Relaxed structures: Au(111) on Al2O3(0001) (corundum structure)

The metal film is strained to fit the substrate, and the learned potential PET-MAD placed it. DFT then relaxed the substrate's upper half and the film's two nearest planes, with the rest of the film rigid.

The substrate's slab alone (48 Al and 72 O atoms), relaxed in r2SCAN+rVV10:
120
Lattice="4.7521 0 0 0 24.6926 0 0 0 27.6857" pbc="T T F"
Al 4.75 2.741 5.5
Al 2.374 6.857 5.5
Al 4.75 10.972 5.5
Al 2.374 15.088 5.5
Al 4.75 19.203 5.5
Al 2.374 23.319 5.5
O 1.569 0.101 5.658
O 3.876 1.307 5.658
O 1.678 2.702 5.659
O 3.945 4.216 5.658
O 1.5 5.422 5.658
O 4.054 6.817 5.659
O 1.569 8.332 5.658
O 3.876 9.537 5.658
O 1.678 10.933 5.659
O 3.945 12.447 5.658
O 1.5 13.653 5.658
O 4.054 15.048 5.659
O 1.569 16.563 5.658
O 3.876 17.768 5.658
O 1.678 19.164 5.659
O 3.945 20.678 5.658
O 1.5 21.884 5.658
O 4.054 23.279 5.659
Al 4.75 -0.002 6.536
Al 2.374 4.114 6.536
Al 4.75 8.229 6.536
Al 2.374 12.344 6.536
Al 4.75 16.46 6.536
Al 2.374 20.575 6.536
Al 2.375 1.37 6.803
Al 4.751 5.486 6.803
Al 2.375 9.601 6.803
Al 4.751 13.716 6.803
Al 2.375 17.832 6.803
Al 4.751 21.947 6.803
O 0.735 1.281 7.804
O 3.118 2.836 7.804
O 0.897 4.111 7.804
O 3.111 5.396 7.804
O 0.742 6.952 7.804
O 3.273 8.226 7.804
O 0.735 9.512 7.804
O 3.118 11.067 7.804
O 0.897 12.342 7.804
O 3.111 13.627 7.804
O 0.742 15.183 7.804
O 3.273 16.457 7.804
O 0.735 17.742 7.804
O 3.118 19.298 7.804
O 0.897 20.573 7.804
O 3.111 21.858 7.804
O 0.742 23.414 7.804
O 3.273 24.688 7.804
Al 0 2.744 8.661
Al 2.376 6.859 8.661
Al 0 10.975 8.661
Al 2.376 15.09 8.661
Al 0 19.205 8.661
Al 2.376 23.321 8.661
Al 0 0 9.115
Al 2.376 4.115 9.115
Al 0 8.23 9.115
Al 2.376 12.346 9.115
Al 0 16.461 9.115
Al 2.376 20.577 9.115
O 4.017 1.46 9.988
O 1.478 2.749 9.988
O 4.007 4.021 9.988
O 1.641 5.575 9.988
O 3.854 6.864 9.988
O 1.631 8.136 9.988
O 4.017 9.69 9.988
O 1.478 10.979 9.988
O 4.007 12.252 9.988
O 1.641 13.806 9.988
O 3.854 15.095 9.988
O 1.631 16.367 9.988
O 4.017 17.921 9.988
O 1.478 19.21 9.988
O 4.007 20.483 9.988
O 1.641 22.037 9.988
O 3.854 23.326 9.988
O 1.631 24.598 9.988
Al 2.375 1.371 10.989
Al 4.751 5.486 10.989
Al 2.375 9.602 10.989
Al 4.751 13.717 10.989
Al 2.375 17.833 10.989
Al 4.751 21.948 10.989
Al 4.751 2.743 11.26
Al 2.375 6.858 11.26
Al 4.751 10.973 11.26
Al 2.375 15.089 11.26
Al 4.751 19.204 11.26
Al 2.375 23.32 11.26
O 3.071 0.039 12.133
O 0.874 1.434 12.133
O 3.18 2.639 12.133
O 0.695 4.155 12.133
O 3.25 5.549 12.133
O 0.804 6.754 12.133
O 3.071 8.27 12.133
O 0.874 9.665 12.133
O 3.18 10.87 12.133
O 0.695 12.386 12.133
O 3.25 13.78 12.133
O 0.804 14.985 12.133
O 3.071 16.501 12.133
O 0.874 17.896 12.133
O 3.18 19.101 12.133
O 0.695 20.617 12.133
O 3.25 22.011 12.133
O 0.804 23.216 12.133
Al 4.751 -0.001 12.281
Al 2.375 4.114 12.281
Al 4.751 8.23 12.281
Al 2.375 12.345 12.281
Al 4.751 16.461 12.281
Al 2.375 20.576 12.281

The strained film alone (64 Au atoms), relaxed in r2SCAN+rVV10:
64
Lattice="4.7521 0 0 0 24.6926 0 0 0 27.6857" pbc="T T F"
Au 0.577 0.067 14.521
Au 2.953 1.61 14.521
Au 0.577 3.153 14.521
Au 2.953 4.696 14.521
Au 0.577 6.24 14.521
Au 2.953 7.783 14.521
Au 0.577 9.326 14.521
Au 2.953 10.87 14.521
Au 0.577 12.413 14.521
Au 2.953 13.956 14.521
Au 0.577 15.499 14.521
Au 2.953 17.043 14.521
Au 0.577 18.586 14.521
Au 2.953 20.129 14.521
Au 0.577 21.673 14.521
Au 2.953 23.216 14.521
Au 2.245 0.066 16.904
Au 4.622 1.609 16.904
Au 2.245 3.152 16.904
Au 4.622 4.695 16.904
Au 2.245 6.239 16.904
Au 4.622 7.782 16.904
Au 2.245 9.325 16.904
Au 4.622 10.868 16.904
Au 2.245 12.412 16.904
Au 4.622 13.955 16.904
Au 2.245 15.498 16.904
Au 4.622 17.042 16.904
Au 2.245 18.585 16.904
Au 4.622 20.128 16.904
Au 2.245 21.672 16.904
Au 4.622 23.215 16.904
Au 3.877 0.068 19.227
Au 1.501 1.611 19.227
Au 3.877 3.154 19.227
Au 1.501 4.697 19.227
Au 3.877 6.241 19.227
Au 1.501 7.784 19.227
Au 3.877 9.327 19.227
Au 1.501 10.871 19.227
Au 3.877 12.414 19.227
Au 1.501 13.957 19.227
Au 3.877 15.5 19.227
Au 1.501 17.044 19.227
Au 3.877 18.587 19.227
Au 1.501 20.13 19.227
Au 3.877 21.674 19.227
Au 1.501 23.217 19.227
Au 0.709 0.068 21.594
Au 3.085 1.611 21.594
Au 0.709 3.154 21.594
Au 3.085 4.697 21.594
Au 0.709 6.241 21.594
Au 3.085 7.784 21.594
Au 0.709 9.327 21.594
Au 3.085 10.871 21.594
Au 0.709 12.414 21.594
Au 3.085 13.957 21.594
Au 0.709 15.5 21.594
Au 3.085 17.044 21.594
Au 0.709 18.587 21.594
Au 3.085 20.13 21.594
Au 0.709 21.674 21.594
Au 3.085 23.217 21.594
